Relaxed point defects in ZrHfNi2 (Pmc21)

Each is one defect in a periodic cell, named by the atoms that it adds and removes. Nearby atoms may have rearranged, and its site needn't be the most stable one. Unless it was free, the lattice is the bulk crystal's, which may come from another functional.

One Hf vacancy (Hf15Ni32Zr16), relaxed in r2SCAN:
63
Lattice="-8.2933 0 6.2332 -16.5867 0 0 8.2933 -10.0853 -12.4664" pbc="T T T"
Zr -12.494 -9.522 -8.208
Zr -4.145 -9.491 -8.236
Zr -0.003 -9.52 -8.227
Zr -8.269 -9.363 -8.089
Hf -10.504 -6.993 -7.402
Hf -2.038 -6.989 -7.386
Hf 2.066 -7.033 -7.389
Ni -6.174 -7 -7.122
Ni -10.394 -9.469 -6.458
Ni -6.197 -9.487 -6.499
Ni -2.065 -9.518 -6.473
Ni -14.55 -9.536 -6.393
Ni -4.142 -8.09 -6.059
Ni 0.013 -8.072 -5.962
Ni -12.515 -8.095 -5.914
Zr -8.1 -5.854 -5.353
Zr -4.301 -5.651 -5.233
Zr -12.561 -5.596 -5.073
Zr 0.074 -5.579 -5.101
Hf -6.211 -8.147 -4.299
Hf -10.405 -8.103 -4.237
Hf -2.073 -8.084 -4.25
Hf -14.548 -8.076 -4.139
Ni -10.336 -5.61 -3.517
Ni -2.117 -5.591 -3.481
Ni -6.248 -5.57 -3.349
Ni -14.531 -5.606 -3.06
Ni -8.277 -7.064 -2.957
Ni -4.19 -7.038 -2.957
Ni -16.633 -6.971 -2.774
Ni -12.421 -7.009 -2.813
Zr -16.676 -4.492 -1.966
Zr -12.384 -4.478 -1.977
Zr -8.36 -4.498 -2.045
Zr -4.123 -4.489 -2.017
Hf -14.56 -1.971 -1.109
Hf -2.064 -1.99 -1.105
Hf -10.368 -1.95 -1.098
Hf -6.235 -1.923 -1.103
Ni -6.238 -4.464 -0.378
Ni -14.539 -4.433 -0.344
Ni -10.364 -4.512 -0.174
Ni -18.671 -4.594 -0.109
Ni -8.29 -3.013 0.247
Ni -16.614 -3.107 0.311
Ni -12.46 -3.04 0.266
Ni -4.156 -3.05 0.256
Zr -8.302 -0.504 1.111
Zr -4.13 -0.547 1.141
Zr -16.62 -0.529 1.203
Zr -12.477 -0.55 1.169
Hf -14.557 -3.076 1.99
Hf -6.232 -3.123 2.016
Hf -18.66 -3.044 2
Hf -10.381 -3.048 1.981
Ni -6.226 -0.579 2.862
Ni -18.664 -0.491 2.949
Ni -14.545 -0.505 2.911
Ni -10.379 -0.534 2.885
Ni -8.309 -1.984 3.329
Ni -20.736 -1.98 3.386
Ni -12.452 -1.982 3.401
Ni -16.609 -1.938 3.456

One Zr vacancy (Hf16Ni32Zr15), relaxed in r2SCAN:
63
Lattice="-8.2933 0 6.2332 -16.5867 0 0 8.2933 -10.0853 -12.4664" pbc="T T T"
Zr -12.41 -9.54 -8.231
Zr -8.294 -9.491 -8.248
Zr -4.178 -9.54 -8.231
Zr 0 -9.532 -8.204
Hf -10.297 -7.024 -7.432
Hf -6.29 -7.024 -7.432
Hf -1.94 -6.999 -7.301
Hf 1.94 -6.999 -7.301
Ni -14.512 -9.511 -6.505
Ni -10.348 -9.54 -6.473
Ni -6.239 -9.54 -6.473
Ni -2.076 -9.511 -6.505
Ni -12.433 -8.062 -6.054
Ni -4.155 -8.062 -6.054
Ni -8.294 -8.103 -5.893
Ni 0 -5.656 -5.262
Zr -12.389 -5.606 -5.121
Zr -4.199 -5.606 -5.121
Zr -8.294 -5.548 -5.122
Hf -14.524 -8.115 -4.283
Hf -2.063 -8.115 -4.283
Hf -10.387 -8.102 -4.244
Hf -6.2 -8.102 -4.244
Ni -14.54 -5.625 -3.535
Ni -2.047 -5.625 -3.535
Ni -10.348 -5.606 -3.328
Ni -6.239 -5.606 -3.328
Ni -16.587 -7.025 -3.091
Ni -8.294 -7.082 -2.916
Ni -12.446 -7.045 -2.852
Ni -4.141 -7.045 -2.852
Zr -16.587 -4.519 -2.091
Zr -12.423 -4.55 -1.976
Zr -4.165 -4.55 -1.976
Zr -8.294 -4.538 -1.898
Hf -14.512 -1.986 -1.136
Hf -10.306 -2.032 -1.113
Hf -6.282 -2.032 -1.113
Hf -2.076 -1.986 -1.136
Ni -18.635 -4.492 -0.291
Ni -14.539 -4.492 -0.291
Ni -10.327 -4.576 -0.089
Ni -6.26 -4.576 -0.089
Ni -16.587 -3.002 0.201
Ni -12.426 -3.048 0.221
Ni -4.161 -3.048 0.221
Ni -8.294 -3.163 0.436
Zr -8.294 -0.597 1.134
Zr -16.587 -0.486 1.102
Zr -12.434 -0.539 1.135
Zr -4.153 -0.539 1.135
Hf -18.656 -3.06 1.979
Hf -14.518 -3.06 1.979
Hf -10.415 -3.073 2.021
Hf -6.172 -3.073 2.021
Ni -18.653 -0.553 2.881
Ni -14.521 -0.553 2.881
Ni -10.381 -0.546 2.88
Ni -6.207 -0.546 2.88
Ni -16.587 -2.004 3.325
Ni -20.709 -2.018 3.407
Ni -12.465 -2.018 3.407
Ni -8.294 -2.014 3.382

One Ni vacancy (Hf16Ni31Zr16), relaxed in r2SCAN:
63
Lattice="-8.2933 0 6.2332 -16.5867 0 0 8.2933 -10.0853 -12.4664" pbc="T T T"
Zr -12.448 -9.554 -8.222
Zr 0.008 -9.554 -8.222
Zr -8.266 -9.519 -8.226
Zr -4.174 -9.519 -8.226
Hf -6.22 -7.057 -7.351
Hf -10.392 -7.037 -7.385
Hf -2.048 -7.037 -7.385
Hf 2.073 -7.048 -7.394
Ni -14.513 -9.552 -6.46
Ni -10.368 -9.53 -6.486
Ni -2.072 -9.53 -6.486
Ni -12.45 -8.087 -5.995
Ni -8.3 -8.097 -6.001
Ni -4.14 -8.097 -6.001
Ni 0.01 -8.087 -5.995
Zr -12.452 -5.576 -5.107
Zr -8.3 -5.597 -5.126
Zr -4.14 -5.597 -5.126
Zr 0.012 -5.576 -5.107
Hf -6.22 -8.122 -4.305
Hf -14.513 -8.086 -4.249
Hf -10.389 -8.109 -4.25
Hf -2.051 -8.109 -4.25
Ni -10.362 -5.596 -3.376
Ni -6.22 -5.625 -3.403
Ni -2.078 -5.596 -3.376
Ni -14.513 -5.586 -3.322
Ni -8.286 -7.065 -2.908
Ni -4.154 -7.065 -2.908
Ni -16.589 -7.039 -2.859
Ni -12.437 -7.039 -2.859
Zr -16.6 -4.507 -1.984
Zr -12.427 -4.507 -1.984
Zr -8.288 -4.524 -1.994
Zr -4.152 -4.524 -1.994
Hf -6.22 -2.04 -1.168
Hf -14.513 -2.007 -1.108
Hf -10.353 -1.979 -1.115
Hf -2.087 -1.979 -1.115
Ni -6.22 -4.483 -0.252
Ni -18.677 -4.5 -0.238
Ni -14.513 -4.531 -0.248
Ni -10.35 -4.5 -0.238
Ni -16.593 -3.05 0.25
Ni -12.434 -3.05 0.25
Ni -8.279 -3.015 0.245
Ni -4.161 -3.015 0.245
Zr -16.596 -0.537 1.146
Zr -12.43 -0.537 1.146
Zr -8.277 -0.525 1.158
Zr -4.163 -0.525 1.158
Hf -14.513 -3.063 1.986
Hf -18.655 -3.047 1.989
Hf -10.371 -3.047 1.989
Hf -6.22 -3.037 1.987
Ni -18.651 -0.54 2.906
Ni -14.513 -0.53 2.861
Ni -10.375 -0.54 2.906
Ni -6.22 -0.541 2.891
Ni -20.728 -2.001 3.378
Ni -16.577 -1.996 3.391
Ni -12.45 -1.996 3.391
Ni -8.299 -2.001 3.378
